Relaxed surfaces of PtCd (P4/mmm)

Miller indices refer to the conventional cell with roughly a = 3.0 Å, c = 3.8 Å. A slab's termination, or an adsorbate's site, needn't be the most stable one. Unless it was free, the lattice is the bulk crystal's, which may come from another functional.

A (101) slab (4 Cd and 4 Pt atoms), relaxed in RPBE:
8
Lattice="3.035 0 0 0 4.9482 0 0 0 21.5711" pbc="T T F"
Cd 1.517 2.458 7.023
Pt 0 4.927 7.346
Cd 1.517 0.665 9.635
Pt 0 3.091 9.554
Cd 1.517 3.647 11.936
Pt 0 1.22 12.017
Pt 0 4.333 14.225
Cd 1.517 1.854 14.548

A (101) slab with CO added as an adsorbate (1 C, 8 Cd, 1 O and 8 Pt atoms), relaxed in RPBE with the first 8 atoms held:
18
Lattice="3.035 4.9482 0 -3.035 4.9482 0 0 0 21.5711" pbc="T T F"
Cd -1.517 7.406 5.773
Cd 1.517 7.406 5.773
Pt 0 4.927 6.096
Pt 0 9.875 6.096
Pt 0 3.091 8.304
Pt 0 8.04 8.304
Cd -1.517 5.613 8.385
Cd 1.517 5.613 8.385
Cd -1.513 3.651 10.683
Cd 1.512 3.652 10.683
Pt 0 1.234 10.752
Pt 0 6.108 10.789
Pt 0 9.336 12.953
Pt -0.001 4.456 13.225
Cd -1.514 6.857 13.196
Cd 1.513 6.857 13.196
C -0.003 4.204 15.084
O -0.003 4.113 16.242

A (101) slab with CO added as an adsorbate (1 C, 8 Cd, 1 O and 8 Pt atoms), relaxed in RPBE with the first 8 atoms held:
18
Lattice="3.035 4.9482 0 -3.035 4.9482 0 0 0 21.5711" pbc="T T F"
Cd -1.517 7.406 5.773
Cd 1.517 7.406 5.773
Pt 0 4.927 6.096
Pt 0 9.875 6.096
Pt 0 3.091 8.304
Pt 0 8.04 8.304
Cd -1.517 5.613 8.385
Cd 1.517 5.613 8.385
Cd -1.517 3.64 10.674
Cd 1.517 3.695 10.718
Pt 0.023 1.214 10.759
Pt -0.023 6.162 10.759
Pt -0.125 4.244 13.16
Cd 1.518 6.514 13.192
Cd -1.517 6.872 13.233
Pt 0.126 9.192 13.16
C -1.519 4.133 14.659
O -1.515 4.114 15.842
